Relaxed structures from a DFT study of these cases:
- solid Zn(tmeda)(C3H9SSi)2 (C3H9SSi has SMILES C[Si](C)(C)[S-]); molecular crystal, 6 formula units per primitive cell, an ordered model of a disordered crystal
- gaseous Zn(tmeda)(C3H9SSi)2 (C3H9SSi has SMILES C[Si](C)(C)[S-]); 6 formula units per primitive cell, an ordered model of a disordered crystal

They can include metastable forms, forms that only their symmetry keeps from distorting, and reference structures, such as a clean host or a free molecule. Many lattices were held, and may come from another functional.

The crystal (ZnSi2C12H34N2S2), relaxed in rev-vdW-DF2 with the lattice free:
{"group": "C2/c", "cell": {"a": 24.833, "b": 14.178, "c": 18.33, "beta": 105.74}, "sites": [["C", "8f", 0.0036, 0.3295, 0.6288], ["C", "8f", 0.0273, 0.1916, 0.0039], ["C", "8f", 0.0314, 0.157, 0.2548], ["C", "8f", 0.0566, 0.3966, 0.4147], ["C", "8f", 0.0635, 0.0837, 0.3786], ["C", "8f", 0.0742, 0.4281, 0.2554], ["C", "8f", 0.0948, 0.1934, 0.8854], ["C", "8f", 0.1146, 0.0578, 0.2856], ["C", "8f", 0.1276, 0.4236, 0.0753], ["C", "8f", 0.1421, 0.4582, 0.8825], ["C", "8f", 0.1484, 0.0885, 0.5827], ["C", "8f", 0.1489, 0.1956, 0.5795], ["C", "8f", 0.1591, 0.2515, 0.1795], ["C", "8f", 0.1756, 0.2471, 0.7115], ["C", "8f", 0.2034, 0.0535, 0.0953], ["C", "8f", 0.2099, 0.0595, 0.5002], ["C", "8f", 0.2121, 0.3279, 0.6194], ["C", "8f", 0.2356, 0.3183, 0.0834], ["H", "8f", 0.0061, 0.343, 0.6889], ["H", "8f", 0.0148, 0.1985, 0.4874], ["H", "8f", 0.0222, 0.0929, 0.3885], ["H", "8f", 0.0232, 0.4503, 0.4031], ["H", "8f", 0.0242, 0.383, 0.906], ["H", "8f", 0.0366, 0.3274, 0.3987], ["H", "8f", 0.0404, 0.1567, 0.1991], ["H", "8f", 0.0436, 0.1213, 0.0246], ["H", "8f", 0.0446, 0.4879, 0.2439], ["H", "8f", 0.0458, 0.3401, 0.6213], ["H", "8f", 0.0505, 0.2217, 0.2847], ["H", "8f", 0.0511, 0.3643, 0.2309], ["H", "8f", 0.054, 0.246, 0.0389], ["H", "8f", 0.0764, 0.3955, 0.4763], ["H", "8f", 0.0816, 0.0191, 0.4085], ["H", "8f", 0.0907, 0.1449, 0.4013], ["H", "8f", 0.0932, 0.199, 0.8247], ["H", "8f", 0.0952, 0.444, 0.1032], ["H", "8f", 0.1065, 0.4424, 0.2259], ["H", "8f", 0.1076, 0.3794, 0.0258], ["H", "8f", 0.1079, 0.2226, 0.5831], ["H", "8f", 0.109, 0.4041, 0.8715], ["H", "8f", 0.1106, 0.05, 0.2247], ["H", "8f", 0.1126, 0.0604, 0.5379], ["H", "8f", 0.1137, 0.1247, 0.9061], ["H", "8f", 0.1232, 0.2488, 0.9164], ["H", "8f", 0.1326, 0.2721, 0.2162], ["H", "8f", 0.1331, 0.0074, 0.8143], ["H", "8f", 0.1338, 0.2083, 0.1325], ["H", "8f", 0.1402, 0.2973, 0.7011], ["H", "8f", 0.1422, 0.1182, 0.3083], ["H", "8f", 0.1423, 0.0653, 0.6373], ["H", "8f", 0.1424, 0.4883, 0.0536], ["H", "8f", 0.1552, 0.2206, 0.5255], ["H", "8f", 0.1624, 0.179, 0.7295], ["H", "8f", 0.1677, 0.45, 0.9414], ["H", "8f", 0.1679, 0.0909, 0.0562], ["H", "8f", 0.1684, 0.4441, 0.8438], ["H", "8f", 0.1772, 0.379, 0.6097], ["H", "8f", 0.1793, 0.0161, 0.4584], ["H", "8f", 0.1928, 0.2066, 0.2137], ["H", "8f", 0.2008, 0.0622, 0.1538], ["H", "8f", 0.2049, 0.1337, 0.4824], ["H", "8f", 0.2103, 0.275, 0.7572], ["H", "8f", 0.2124, 0.2758, 0.0344], ["H", "8f", 0.2249, 0.3196, 0.567], ["H", "8f", 0.2292, 0.2244, 0.8833], ["H", "8f", 0.2426, 0.085, 0.0901], ["H", "8f", 0.2463, 0.1205, 0.9388], ["H", "8f", 0.247, 0.3561, 0.6647], ["H", "8f", 0.2475, 0.4626, 0.4988], ["N", "8f", 0.0583, 0.0722, 0.297], ["N", "8f", 0.1946, 0.2354, 0.6422], ["N", "8f", 0.202, 0.0477, 0.5766], ["S", "8f", 0.0355, 0.1038, 0.6596], ["S", "8f", 0.1703, 0.3104, 0.3886], ["S", "8f", 0.2312, 0.451, 0.2302], ["Si", "8f", 0.0229, 0.2065, 0.9001], ["Si", "8f", 0.1095, 0.4214, 0.3601], ["Si", "8f", 0.1876, 0.3585, 0.1416], ["Zn", "4e", 0, 0.0417, 0.75], ["Zn", "8f", 0.2382, 0.3683, 0.3389]]}

A free molecule (12 C, 34 H, 2 N, 2 S, 2 Si and 1 Zn atoms), relaxed in rev-vdW-DF2:
53
pbc="F F F"
H 2.955 -1.562 3.028
H 1.444 -2.174 2.264
H 1.393 -0.667 3.177
H 4.05 -1.711 0.819
H 3.281 -0.878 -0.584
H 2.5 -2.306 0.132
H 2.083 3.971 0.479
H 2.442 2.501 -0.507
H 0.867 3.28 -0.655
H 0.387 3.834 2.271
H -0.417 2.248 2.578
H -0.762 3.138 1.078
H 3.894 0.509 2.267
H 3.533 1.033 0.606
H 2.778 2.682 2.378
H 1.66 1.451 3.01
H -1.266 -3.981 -0.536
H 0.046 -3.406 0.519
H -0.391 -2.477 -0.939
H -3.049 -4.109 2.049
H -1.706 -3.432 3.009
H -3.295 -2.633 3.02
H -3.366 -1.1 -0.973
H -4.36 -1.274 0.489
H -4.018 -2.699 -0.529
H -2.87 2.003 -2.343
H -1.472 2.724 -1.512
H -2.211 1.232 -0.873
H 0.433 1.265 -5.012
H -1.139 2.106 -4.964
H 0.244 2.733 -4.027
H -1.968 -1.452 -2.74
H -1.043 -1.31 -4.25
H -2.609 -0.47 -4.085
S -1.265 -0.283 1.685
S 1 0.156 -1.869
C 2.019 -1.272 2.51
C 3.09 -1.407 0.358
C 1.667 3.035 0.056
C 0.022 2.896 1.808
C 3.071 0.704 1.549
C 2.166 1.801 2.097
C -0.799 -3.077 -0.109
C -2.574 -3.172 2.384
C -3.59 -1.766 -0.127
C -1.94 1.767 -1.797
C -0.264 1.814 -4.36
C -1.689 -0.759 -3.548
N 2.321 -0.538 1.268
N 1.118 2.183 1.126
Si -2.058 -2.113 0.913
Si -0.782 0.755 -2.89
Zn 0.436 0.209 0.304

A free molecule (12 C, 34 H, 2 N, 2 S, 2 Si and 1 Zn atoms), relaxed in rev-vdW-DF2:
53
pbc="F F F"
H 1.943 -3.721 -0.989
H 0.544 -3.23 0.026
H 2.119 -2.482 0.316
H 0.526 -3.168 -2.971
H -0.182 -1.512 -3.076
H -0.783 -2.653 -1.853
H 3.265 2.079 -2.386
H 1.708 1.303 -2.871
H 1.687 2.65 -1.732
H 4.044 1.842 -0.039
H 3.051 0.852 1.097
H 2.43 2.412 0.502
H 2.936 -2.166 -2.464
H 1.965 -0.793 -3.042
H 4.063 -0.101 -1.797
H 3.416 -0.877 -0.33
H -2.727 -1.379 4.288
H -2.475 0.208 3.514
H -1.291 -0.4 4.693
H -3.053 -2.526 1.515
H -2.519 -1.128 0.54
H -1.697 -2.696 0.382
H 0.426 -2.894 4.048
H 0.317 -3.69 2.463
H -1.051 -3.789 3.602
H -1.022 4.387 0.684
H 0.075 3.965 -0.653
H 0.026 2.957 0.829
H -3.795 2.926 -2.243
H -3.43 4.379 -1.273
H -2.364 3.911 -2.626
H -2.422 1.314 1.522
H -3.838 1.219 0.44
H -3.487 2.73 1.327
S 0.601 -0.259 1.876
S -1.173 0.842 -1.763
C 1.457 -2.872 -0.467
C 0.114 -2.318 -2.392
C 2.258 1.766 -2.043
C 3.017 1.525 0.23
C 2.304 -1.316 -2.134
C 3.127 -0.374 -1.266
C -1.964 -0.698 3.874
C -2.171 -2.008 1.101
C -0.257 -3.128 3.216
C -0.584 3.544 0.123
C -2.98 3.521 -1.801
C -3.03 1.876 0.797
N 1.104 -1.809 -1.425
N 2.366 0.839 -0.902
Si -0.993 -1.544 2.5
Si -1.95 2.475 -0.622
Zn 0.35 0.007 -0.343
